Relaxed structures: R-3c CaCO3(0001) on I41/a SrAu2O4(110)

4 cells of CaCO3(0001) on 2 of SrAu2O4(110), with [1-100] along [1-10]; the film is strained by +1.9% and +0.7% in the plane and −2.2% along its normal. The learned potential PET-MAD placed the film on the substrate, for up to three pairs of terminations. DFT then relaxed up to 6 Å on each side of the interface, with the rest of the substrate held and the rest of the film rigid, and the same atoms of each slab alone.

The interface (36 Au, 28 C, 28 Ca, 156 O and 18 Sr atoms), relaxed in r2SCAN+rVV10:
266
Lattice="5.68 6.6343 0 -7.7489 6.6343 0 0 0 51.84" pbc="T T F"
Au 0.879 2.784 6.782
Au -0.156 9.419 6.782
O -5.476 8.145 7.101
O 1.238 8.145 7.101
O -0.823 2.565 7.527
O -1.857 9.199 7.527
Sr -1.152 6.555 7.931
Sr 5.562 6.555 7.931
O -3.558 6.751 8.163
O 3.156 6.751 8.163
O -2.242 4.502 8.583
O -3.277 11.136 8.583
Au -4.11 4.982 8.891
Au 2.604 4.982 8.891
Au -4.549 8.316 8.855
Au 2.166 8.316 8.855
O -6.02 5.542 9.368
O 0.694 5.542 9.368
O 2.1 3.187 9.623
O 1.065 9.821 9.623
Sr -0.556 3.355 9.937
Sr -1.591 9.99 9.937
O -0.01 0.774 10.291
O -1.044 7.408 10.291
O -3.548 8.395 10.592
O 3.166 8.395 10.592
Au -6.078 6.636 11.052
Au -2.719 6.641 11.093
Au 0.637 6.636 11.052
Au 3.995 6.641 11.093
O -1.901 4.882 11.613
O -2.936 11.516 11.613
O -4.406 5.877 11.866
O 2.309 5.877 11.866
Sr 2.825 3.318 12.113
Sr 1.791 9.952 12.113
O 0.241 3.437 12.455
O -0.793 10.071 12.455
O -6.142 7.744 12.744
O 0.572 7.744 12.744
Au -0.259 1.659 13.251
Au -0.776 4.976 13.251
Au -1.293 8.293 13.251
Au -1.81 11.61 13.251
O -2.124 2.207 13.759
O -3.158 8.841 13.759
O -1.793 6.515 14.048
O 4.922 6.515 14.048
Sr -4.392 6.634 14.343
Sr 2.323 6.634 14.343
O -3.873 4.085 14.639
O 2.841 4.085 14.639
O 0.332 5.075 14.927
O -0.702 11.71 14.927
Au -2.196 3.317 15.435
Au 1.161 3.317 15.435
Au -3.23 9.951 15.435
Au 0.127 9.951 15.435
O -5.758 8.193 15.943
O 0.956 8.193 15.943
O -0.518 2.549 16.231
O -1.553 9.184 16.231
Sr 0 0 16.526
Sr -1.034 6.634 16.526
O -3.633 6.754 16.822
O 3.081 6.754 16.822
O -2.268 4.427 17.11
O -3.302 11.062 17.11
Au -4.133 4.976 17.618
Au 2.581 4.976 17.618
Au -4.65 8.293 17.618
Au 2.064 8.293 17.618
O -5.998 5.524 18.126
O 0.716 5.524 18.126
O 2.082 3.198 18.415
O 1.047 9.832 18.415
Sr -0.517 3.317 18.71
Sr -1.552 9.951 18.71
O 0.001 0.768 19.005
O -1.033 7.402 19.005
O -3.542 8.393 19.294
O 3.172 8.393 19.294
Au -6.07 6.634 19.802
Au -2.713 6.634 19.802
Au 0.644 6.634 19.802
Au 4.001 6.634 19.802
O -1.884 4.876 20.309
O -2.918 11.51 20.309
O -4.393 5.867 20.598
O 2.322 5.867 20.598
Sr 1.767 9.945 20.831
Sr -4.889 9.958 20.928
O 0.28 3.455 21.175
O -0.846 10.042 21.216
O -6.124 7.749 21.47
O 0.537 7.736 21.482
Au -0.243 1.671 21.921
Au -0.765 4.971 21.984
Au -1.326 8.27 22.022
Au -1.846 11.596 21.991
O -2.107 2.253 22.284
O -3.184 8.835 22.549
O 4.906 6.537 22.736
O -1.793 6.483 22.822
Sr -4.449 6.621 23.06
Sr 2.278 6.649 23.075
O -3.957 4.115 23.233
O 2.856 4.08 23.569
O 0.329 5.046 23.698
O -0.781 11.69 23.69
Au -2.261 3.349 23.958
Au 1.121 3.294 24.238
Au 0.152 9.986 24.18
Au -3.202 9.893 24.276
O -5.939 8.093 24.748
O 1.081 8.332 24.742
O -0.625 2.525 24.8
O -1.478 9.06 24.939
Sr 5.483 6.54 25.191
Sr -1.405 6.16 25.358
O -3.72 6.799 25.415
O 2.94 6.748 25.46
O -2.826 4.035 25.757
O -3.186 10.927 25.998
Au 2.531 8.619 26.077
Au -4.737 8.151 26.297
Ca 2.747 5.381 27.027
Ca -1.461 9.732 27.052
O 0.247 5.316 27.603
O -1.899 2.256 27.75
O -0.657 11.912 27.651
O 2.429 3.104 27.779
O 4.465 6.737 27.823
O -0.907 7.233 27.822
C 0.208 6.574 27.938
O -3.445 8.591 27.927
C -5.145 4.83 27.97
O 0.652 10.171 27.999
C -1.016 1.348 28.076
C -4.094 9.7 28.22
O -4.211 5.604 28.279
O 1.289 7.114 28.328
O 0.033 1.697 28.682
O -3.546 10.651 28.797
Ca 0.753 3.787 29.432
Ca -2.782 6.88 29.413
Ca 1.992 8.997 29.423
Ca -1.965 12.402 29.498
O -1.228 5.545 30.577
O -1.131 3.333 30.731
O -3.103 4.351 30.724
C -1.826 4.407 30.706
O -2.108 8.838 30.725
O -5.539 9.055 30.746
O -0.825 10.677 30.728
O 1.773 5.525 30.793
O 3.018 7.394 30.809
O 0.112 8.653 30.817
C -0.944 9.388 30.753
C 2.92 6.106 30.87
O -4.61 7.025 30.875
C -5.651 7.779 30.891
O 3.998 5.428 31.03
O -6.805 7.241 31.067
Ca 0.125 6.671 32.139
Ca -3.789 9.947 32.091
Ca -0.866 1.577 32.206
Ca -4.803 5 32.161
O -2.502 2.617 33.542
O 0.839 2.601 33.534
C 1.057 3.864 33.538
O 2.275 4.276 33.542
O 0.069 4.698 33.538
O -6.377 5.934 33.542
O -3.036 5.918 33.534
O 4.847 6.357 33.538
C -2.818 7.181 33.538
O -1.6 7.593 33.542
O 1.742 7.577 33.534
O -3.805 8.015 33.538
C 1.96 8.84 33.538
O 0.972 9.674 33.538
O -2.133 10.894 33.534
C -1.915 12.157 33.538
Ca -1.829 4.418 34.908
Ca 2.948 6.077 34.908
Ca -5.703 7.736 34.908
Ca -0.926 9.394 34.908
O 0.145 0.813 36.274
C -0.839 1.65 36.275
O -0.616 2.913 36.272
O -3.729 4.13 36.274
C -4.714 4.968 36.275
O 1.048 5.789 36.274
O -4.49 6.23 36.272
O -1.157 6.221 36.273
C 0.064 6.626 36.275
O 0.287 7.888 36.272
O 3.621 7.879 36.273
O -2.827 9.106 36.274
O -5.031 9.538 36.273
C -3.811 9.943 36.275
O -3.588 11.206 36.272
O -0.254 11.197 36.273
Ca 1.053 3.861 37.643
Ca -2.822 7.178 37.643
Ca 1.955 8.837 37.643
Ca -1.919 12.154 37.643
O 1.06 1.934 39.01
O -2.045 3.154 39.005
C -1.827 4.417 39.01
O -0.609 4.829 39.014
O 2.732 4.812 39.005
O -2.814 5.251 39.01
C 2.95 6.076 39.01
O -5.92 6.471 39.005
O 4.168 6.487 39.014
O 1.963 6.91 39.01
C -5.701 7.734 39.01
O -4.484 8.146 39.014
O -1.142 8.13 39.005
C -0.924 9.393 39.01
O 0.294 9.804 39.014
O -1.912 10.227 39.01
Ca -0.838 1.654 40.38
Ca -4.713 4.971 40.38
Ca 0.065 6.63 40.38
Ca -3.81 9.947 40.38
O 1.275 5.1 41.572
O -2.599 8.417 41.572
O 2.028 3.024 41.672
C 1.042 3.845 41.661
O -1.847 6.341 41.672
C -2.833 7.162 41.661
O -0.162 3.409 41.754
O -4.037 6.726 41.754
O 2.927 7.96 41.793
C 1.97 8.821 41.824
O -0.948 11.277 41.793
C -1.904 12.138 41.824
O -3.454 3.448 41.85
O -7.329 6.765 41.85
O 0.749 8.4 41.874
O -3.126 11.717 41.874
Ca -1.646 4.592 43.16
Ca 2.764 5.9 43.174
Ca -5.521 7.909 43.16
Ca -1.11 9.217 43.174
O 0.001 5.786 44.079
O -3.873 9.103 44.079
O 4.247 7.234 44.34
O 0.373 10.551 44.34
C -0.774 1.692 44.509
C -4.649 5.009 44.509
O -1.429 2.792 44.579
O -5.304 6.11 44.579
C 0.47 6.813 44.641
C -3.405 10.13 44.641
O 0.489 1.611 44.664
O -3.386 4.928 44.664
O 3.699 4.596 44.786
O -0.176 7.913 44.786
O 1.715 6.823 45.017
Ca 1.97 9.066 44.978
O -2.159 10.14 45.017
Ca -1.904 12.383 44.978

The strained slab of R-3c CaCO3(0001) alone (28 C, 28 Ca and 84 O atoms), relaxed in r2SCAN+rVV10:
140
Lattice="5.68 6.6343 0 -7.7489 6.6343 0 0 0 30.72" pbc="T T F"
Ca 2.62 5.704 6.595
Ca -1.188 9.503 6.764
O -3.143 10.925 6.824
O -0.511 11.715 6.808
O 1.153 7.417 6.907
C -4.942 4.771 7.007
O 0.299 5.389 7.03
C -3.937 9.902 7.048
O 0.991 10.127 6.983
O 2.559 3.495 7.11
C 0.111 6.655 7.057
O -3.415 8.754 7.141
O -4.053 5.619 7.21
O -1.039 7.197 7.183
O 4.046 7.178 7.295
C -0.879 1.607 7.394
O 0.379 1.44 7.503
O -1.414 2.758 7.474
Ca -1.94 12.491 8.397
Ca 0.701 3.582 8.481
Ca -2.939 6.966 8.533
Ca 2.182 8.886 8.454
O 1.702 5.598 9.64
O -0.746 10.689 9.662
O 3.908 5.221 9.758
C 2.905 6.034 9.814
O 0.116 8.63 9.825
O -2.105 8.92 9.782
C -0.91 9.409 9.772
O -3.097 4.092 9.889
O -1.535 5.676 9.899
O -5.547 9.007 9.936
C -1.86 4.435 9.979
O -4.752 6.922 9.985
O 3.102 7.293 10.007
C -5.745 7.742 10.011
O -0.948 3.546 10.117
O -6.941 7.275 10.107
Ca -4.791 4.939 11.249
Ca 0.108 6.647 11.211
Ca -3.801 9.932 11.201
Ca -0.879 1.613 11.362
O -2.515 2.605 12.64
O 0.826 2.589 12.631
C 1.044 3.852 12.635
O 2.262 4.263 12.64
O 0.056 4.686 12.635
O -6.39 5.922 12.64
O -3.049 5.906 12.631
O 4.834 6.345 12.635
C -2.831 7.169 12.635
O -1.613 7.58 12.64
O 1.729 7.564 12.631
O -3.818 8.003 12.635
C 1.947 8.828 12.635
O 0.959 9.662 12.635
O -2.146 10.882 12.631
C -1.928 12.145 12.635
Ca -1.842 4.406 14.006
Ca 2.936 6.065 14.006
Ca -5.716 7.723 14.006
Ca -0.939 9.382 14.006
O 0.132 0.801 15.371
C -0.852 1.638 15.372
O -0.629 2.9 15.369
O -3.742 4.118 15.371
C -4.727 4.955 15.372
O 1.035 5.777 15.371
O -4.503 6.218 15.369
O -1.17 6.208 15.371
C 0.051 6.614 15.372
O 0.274 7.876 15.369
O 3.608 7.867 15.371
O -2.84 9.094 15.371
O -5.044 9.526 15.371
C -3.824 9.931 15.372
O -3.601 11.193 15.369
O -0.267 11.184 15.371
Ca 1.04 3.849 16.74
Ca -2.835 7.166 16.74
Ca 1.942 8.825 16.74
Ca -1.932 12.142 16.74
O 1.047 1.922 18.107
O -2.058 3.142 18.103
C -1.84 4.405 18.107
O -0.622 4.816 18.111
O 2.719 4.8 18.103
O -2.827 5.239 18.107
C 2.937 6.064 18.107
O -5.933 6.459 18.103
O 4.155 6.475 18.111
O 1.95 6.897 18.107
C -5.714 7.722 18.107
O -4.496 8.133 18.111
O -1.155 8.117 18.103
C -0.937 9.381 18.107
O 0.281 9.792 18.111
O -1.925 10.214 18.107
Ca -0.851 1.642 19.477
Ca -4.726 4.959 19.477
Ca 0.052 6.618 19.477
Ca -3.823 9.935 19.477
O 1.262 5.088 20.669
O -2.612 8.405 20.669
O 2.015 3.011 20.769
C 1.028 3.832 20.758
O -1.86 6.329 20.769
C -2.846 7.149 20.758
O -3.467 3.436 20.948
O -0.175 3.397 20.852
O -4.05 6.714 20.852
O -7.342 6.753 20.948
O 2.914 7.947 20.891
C 1.957 8.809 20.922
O -0.961 11.265 20.891
C -1.917 12.126 20.922
O 0.736 8.387 20.971
O -3.139 11.705 20.971
Ca -1.659 4.58 22.258
Ca 2.751 5.888 22.271
Ca -5.534 7.897 22.258
Ca -1.123 9.205 22.271
O -0.012 5.774 23.176
O -3.886 9.091 23.176
O 4.234 7.222 23.438
O 0.36 10.539 23.438
C -0.787 1.68 23.606
C -4.662 4.997 23.606
O -1.442 2.78 23.676
O -5.317 6.097 23.676
C 0.457 6.801 23.738
C -3.418 10.118 23.738
O 0.476 1.598 23.761
O -3.399 4.915 23.761
O 3.686 4.584 23.884
O -0.189 7.901 23.884
O 1.702 6.811 24.114
Ca 1.957 9.054 24.076
O -2.172 10.128 24.114
Ca -1.917 12.371 24.076

The interface (36 Au, 28 C, 28 Ca, 156 O and 18 Sr atoms), relaxed in r2SCAN+rVV10:
266
Lattice="5.68 6.6343 0 -7.7489 6.6343 0 0 0 53.76" pbc="T T F"
Au 0.879 2.784 7.304
Au -0.156 9.419 7.304
O -5.476 8.145 7.624
O 1.238 8.145 7.624
O -0.823 2.565 8.05
O -1.857 9.199 8.05
Sr -1.152 6.555 8.454
Sr 5.562 6.555 8.454
O -3.558 6.751 8.686
O 3.156 6.751 8.686
O -2.242 4.502 9.106
O -3.277 11.136 9.106
Au -4.11 4.982 9.414
Au 2.604 4.982 9.414
Au -4.549 8.316 9.378
Au 2.166 8.316 9.378
O -6.02 5.542 9.891
O 0.694 5.542 9.891
O 2.1 3.187 10.146
O 1.065 9.821 10.146
Sr -0.556 3.355 10.46
Sr -1.591 9.99 10.46
O -0.01 0.774 10.813
O -1.044 7.408 10.813
O -3.548 8.395 11.115
O 3.166 8.395 11.115
Au -6.078 6.636 11.575
Au -2.719 6.641 11.616
Au 0.637 6.636 11.575
Au 3.995 6.641 11.616
O -1.901 4.882 12.136
O -2.936 11.516 12.136
O -4.406 5.877 12.388
O 2.309 5.877 12.388
Sr 2.825 3.318 12.635
Sr 1.791 9.952 12.635
O 0.241 3.437 12.978
O -0.793 10.071 12.978
O -6.142 7.744 13.266
O 0.572 7.744 13.266
Au -0.259 1.659 13.774
Au -0.776 4.976 13.774
Au -1.293 8.293 13.774
Au -1.81 11.61 13.774
O -2.124 2.207 14.282
O -3.158 8.841 14.282
O -1.793 6.515 14.57
O 4.922 6.515 14.57
Sr -4.392 6.634 14.866
Sr 2.323 6.634 14.866
O -3.873 4.085 15.161
O 2.841 4.085 15.161
O 0.332 5.075 15.45
O -0.702 11.71 15.45
Au -2.196 3.317 15.957
Au 1.161 3.317 15.957
Au -3.23 9.951 15.957
Au 0.127 9.951 15.957
O -5.758 8.193 16.465
O 0.956 8.193 16.465
O -0.518 2.549 16.754
O -1.553 9.184 16.754
Sr 0 0 17.049
Sr -1.034 6.634 17.049
O -3.633 6.754 17.345
O 3.081 6.754 17.345
O -2.268 4.427 17.633
O -3.302 11.062 17.633
Au -4.133 4.976 18.141
Au 2.581 4.976 18.141
Au -4.65 8.293 18.141
Au 2.064 8.293 18.141
O -5.998 5.524 18.649
O 0.716 5.524 18.649
O 2.082 3.198 18.937
O 1.047 9.832 18.937
Sr -0.517 3.317 19.233
Sr -1.552 9.951 19.233
O 0.001 0.768 19.528
O -1.033 7.402 19.528
O -3.542 8.393 19.816
O 3.172 8.393 19.816
Au -6.07 6.634 20.324
Au -2.713 6.634 20.324
Au 0.644 6.634 20.324
Au 4.001 6.634 20.324
O -1.884 4.876 20.832
O -2.918 11.51 20.832
O -4.393 5.867 21.121
O 2.322 5.867 21.121
Sr 1.754 9.948 21.359
Sr -4.871 9.957 21.485
O 0.269 3.46 21.685
O -0.828 10.077 21.774
O 0.547 7.735 22.012
O -6.152 7.76 21.965
Au -0.275 1.673 22.419
Au -0.761 4.994 22.488
Au -1.856 11.6 22.545
Au -1.302 8.317 22.581
O -2.141 2.278 22.793
O -3.11 8.949 23.187
O -1.798 6.509 23.299
O 4.86 6.542 23.258
Sr -4.453 6.575 23.493
Sr 2.289 6.641 23.647
O -4.036 4.056 23.809
O 2.913 4.12 24.118
O 0.355 5.117 24.177
O -0.814 11.661 24.287
Au -2.304 3.35 24.481
Au 1.124 3.312 24.593
O -6.032 8.043 24.827
Au 0.125 9.983 24.878
Au -3.19 9.947 24.994
O -0.622 2.509 25.113
O 1.025 8.271 25.516
O -3.476 7.143 25.581
Sr 5.308 6.493 25.725
Sr -1.132 6.606 25.717
O -1.471 9.214 25.816
O -2.865 3.898 26.365
O 2.856 6.53 26.457
Au -4.977 7.983 26.453
Au 2.675 8.483 26.621
O -3.297 10.906 26.788
O 0.844 1.533 27.423
C -0.003 2.572 27.512
O 0.387 3.745 27.521
O -1.233 2.193 27.768
O -3.627 7.967 27.983
O -2.051 6.387 28.077
C -3.28 6.679 28.08
Ca -1.901 9.658 28.124
Ca 2.552 5.057 28.201
O -4.206 5.839 28.245
Ca -2.556 3.994 28.745
Ca -6.034 7.13 29.346
O 0.242 9.582 29.447
O 0.875 6.017 29.734
O 3.967 6.264 29.73
O 2.191 3.021 29.769
O -0.777 11.523 29.814
C 0.297 10.77 29.934
C 4.176 7.506 30.022
O -3.351 9.942 29.95
O -0.878 4.664 30.15
O 3.24 8.376 30.085
C -4.394 9.215 30.119
C -0.326 5.847 30.156
O -0.273 1.213 30.288
O -4.319 4.571 30.484
O -4.312 8.02 30.568
O -0.964 6.83 30.664
Ca 1.208 8.004 31.233
Ca 0.4 3.161 31.433
Ca -2.585 11.569 31.423
Ca -3.147 6.394 31.631
O 2.715 6.579 32.609
O 3.236 4.406 32.664
O 1.096 5.045 32.679
C 2.351 5.35 32.663
O -1.267 10.024 32.668
O -1.397 2.787 32.827
O -6.126 8.309 32.847
O 2.07 9.723 32.85
C -2.425 3.563 32.882
O -5.22 6.261 32.861
O -7.441 6.513 32.899
C -6.254 7.027 32.872
O -2.619 8.267 32.929
C -1.428 8.755 32.87
O -2.23 4.84 32.986
O -0.405 7.998 33.019
Ca -0.497 5.894 34.18
Ca 4.28 7.553 34.18
Ca -4.372 9.211 34.18
Ca 0.406 10.87 34.18
O 0.279 1.869 35.542
C 0.497 3.133 35.546
O -0.49 3.966 35.546
O -3.595 5.186 35.542
O 4.287 5.625 35.546
C -3.377 6.45 35.546
O 1.182 6.845 35.542
O -4.364 7.284 35.546
C 1.4 8.108 35.546
O 0.413 8.942 35.546
O -2.692 10.162 35.542
C -2.474 11.425 35.546
O 1.716 3.544 35.551
O -2.159 6.861 35.551
O 2.618 8.52 35.551
O -1.256 11.837 35.551
Ca -2.388 3.687 36.917
Ca 2.389 5.345 36.917
Ca -6.262 7.004 36.917
Ca -1.485 8.662 36.917
O -1.175 2.181 38.281
O 0.488 5.057 38.282
O -5.05 5.498 38.281
O -1.716 5.489 38.282
C -0.496 5.894 38.283
O 5.266 6.716 38.282
O 3.061 7.148 38.282
O -0.273 7.157 38.281
C 4.282 7.553 38.283
O -3.386 8.374 38.282
O -5.59 8.806 38.282
C -4.37 9.211 38.283
O 1.391 10.033 38.282
O -4.147 10.474 38.281
O -0.813 10.465 38.282
C 0.407 10.87 38.283
Ca 0.493 3.13 39.651
Ca -3.381 6.447 39.651
Ca 1.396 8.105 39.651
Ca -2.478 11.422 39.651
O 0.501 1.202 41.018
O -2.604 2.422 41.014
C -2.386 3.686 41.018
O -1.168 4.097 41.022
O 2.173 4.081 41.014
O -3.374 4.519 41.018
C 2.391 5.344 41.018
O -6.479 5.739 41.014
O 3.609 5.755 41.022
O 1.403 6.178 41.018
C -6.261 7.003 41.018
O -5.043 7.414 41.022
O -1.702 7.398 41.014
C -1.484 8.661 41.018
O -0.266 9.072 41.022
O -2.471 9.495 41.018
Ca -0.446 6.012 42.345
Ca -4.32 9.329 42.345
Ca 4.243 7.45 42.505
Ca 0.369 10.767 42.505
O 1.427 2.324 43.468
O -2.447 5.641 43.468
C 0.435 3.119 43.614
O 0.617 4.388 43.6
C -3.44 6.436 43.614
O -3.257 7.706 43.6
O -0.743 2.635 43.804
O -4.617 5.952 43.804
O 0.154 7.853 43.816
O -3.72 11.17 43.816
O 2.308 7.249 43.944
O -1.566 10.566 43.944
C 1.401 8.158 43.972
C -2.474 11.475 43.972
O 1.723 9.411 44.117
O -2.152 12.728 44.117
Ca -2.123 4.027 45.036
Ca -5.997 7.345 45.036
Ca 2.13 4.993 45.308
Ca -1.744 8.31 45.308
O 2.336 2.81 46.093
O -1.538 6.128 46.093
O -0.191 4.374 46.263
C -0.343 5.659 46.29
O -4.065 7.691 46.263
C -4.217 8.976 46.29
O 0.664 6.429 46.404
O -3.21 9.747 46.404

The strained slab of R-3c CaCO3(0001) alone (28 C, 28 Ca and 84 O atoms), relaxed in r2SCAN+rVV10:
140
Lattice="5.68 6.6343 0 -7.7489 6.6343 0 0 0 32" pbc="T T F"
O -0.623 2.479 6.559
O -4.492 5.795 6.56
C 0.357 3.283 6.674
O 0.15 4.564 6.72
C -3.513 6.601 6.675
O -3.725 7.881 6.722
O -2.295 6.186 6.849
O 1.573 2.865 6.851
Ca -2.103 3.982 7.623
Ca -5.975 7.296 7.625
Ca 2.112 4.981 7.892
Ca -1.76 8.3 7.893
O 3.942 6.255 8.759
O 0.069 9.572 8.759
C 4.286 7.495 8.939
C 0.413 10.813 8.941
O 3.398 8.427 8.957
O -0.476 11.744 8.957
O -0.146 1.133 9.146
O -4.02 4.452 9.148
O 0.708 6.38 9.099
O -3.166 9.696 9.101
C -0.464 5.898 9.332
C -4.338 9.214 9.333
O -0.649 4.628 9.379
O -4.526 7.945 9.381
O 2.421 3.382 9.484
O -1.455 6.699 9.484
Ca 1.444 8.241 10.364
Ca -2.432 11.559 10.363
Ca 0.424 2.983 10.615
Ca -3.45 6.301 10.617
O 2.61 6.646 11.748
O -1.265 9.964 11.748
C 2.418 5.368 11.835
C -1.456 8.686 11.836
O -1.463 2.816 11.928
O -3.64 3.28 11.886
C -2.419 3.676 11.936
O 3.435 4.577 11.885
O 1.217 4.894 11.882
O -5.338 6.134 11.929
O -7.514 6.597 11.886
C -6.294 6.994 11.937
O -0.44 7.894 11.884
O -2.657 8.212 11.883
O -2.16 4.931 11.985
O -6.035 8.248 11.985
Ca -0.492 5.896 13.261
Ca 4.286 7.555 13.261
Ca -4.366 9.214 13.261
Ca 0.411 10.872 13.261
O 0.285 1.872 14.623
C 0.503 3.135 14.627
O 1.721 3.546 14.632
O -0.484 3.969 14.627
O -3.589 5.189 14.623
O 4.293 5.628 14.627
C -3.371 6.452 14.627
O 1.188 6.848 14.623
O -2.153 6.864 14.632
O -4.359 7.286 14.627
C 1.406 8.111 14.627
O 2.624 8.522 14.632
O 0.418 8.945 14.627
O -2.687 10.165 14.623
C -2.469 11.428 14.627
O -1.251 11.839 14.632
Ca -2.382 3.689 15.998
Ca 2.395 5.348 15.998
Ca -6.257 7.007 15.998
Ca -1.48 8.665 15.998
O -1.17 2.183 17.361
O 0.494 5.06 17.364
O -5.044 5.501 17.361
O -1.71 5.492 17.363
C -0.49 5.897 17.364
O 5.271 6.718 17.364
O -0.267 7.159 17.361
O 3.067 7.15 17.363
C 4.287 7.556 17.364
O -3.38 8.377 17.364
O -5.585 8.809 17.363
C -4.365 9.214 17.364
O 1.397 10.035 17.364
O -4.141 10.476 17.361
O -0.808 10.467 17.363
C 0.413 10.873 17.364
Ca 0.499 3.132 18.732
Ca -3.376 6.449 18.732
Ca 1.402 8.108 18.732
Ca -2.473 11.425 18.732
O 0.506 1.205 20.099
O -2.599 2.425 20.095
C -2.381 3.688 20.099
O -1.163 4.099 20.103
O 2.178 4.083 20.095
O -3.368 4.522 20.099
C 2.396 5.347 20.099
O -6.473 5.742 20.095
O 3.614 5.758 20.103
O 1.409 6.181 20.099
C -6.255 7.005 20.099
O -5.037 7.417 20.103
O -1.696 7.401 20.095
C -1.478 8.664 20.099
O -0.26 9.075 20.103
O -2.466 9.498 20.099
Ca -0.44 6.014 21.426
Ca -4.315 9.332 21.426
Ca 4.249 7.453 21.587
Ca 0.374 10.77 21.587
O 1.433 2.326 22.549
O -2.442 5.643 22.549
C 0.44 3.122 22.695
O 0.623 4.391 22.681
C -3.434 6.439 22.695
O -3.251 7.708 22.681
O -0.737 2.637 22.885
O -4.612 5.954 22.885
O 0.16 7.856 22.897
O -3.715 11.173 22.897
O 2.314 7.251 23.025
O -1.561 10.568 23.025
C 1.407 8.16 23.053
C -2.468 11.477 23.053
O 1.728 9.414 23.198
O -2.146 12.731 23.198
Ca -2.117 4.03 24.117
Ca -5.992 7.347 24.117
Ca 2.136 4.995 24.389
Ca -1.738 8.313 24.389
O 2.342 2.813 25.174
O -1.533 6.13 25.174
O -0.185 4.377 25.344
O -4.06 7.694 25.344
C -0.337 5.661 25.371
C -4.212 8.978 25.371
O 0.67 6.432 25.485
O -3.205 9.749 25.485
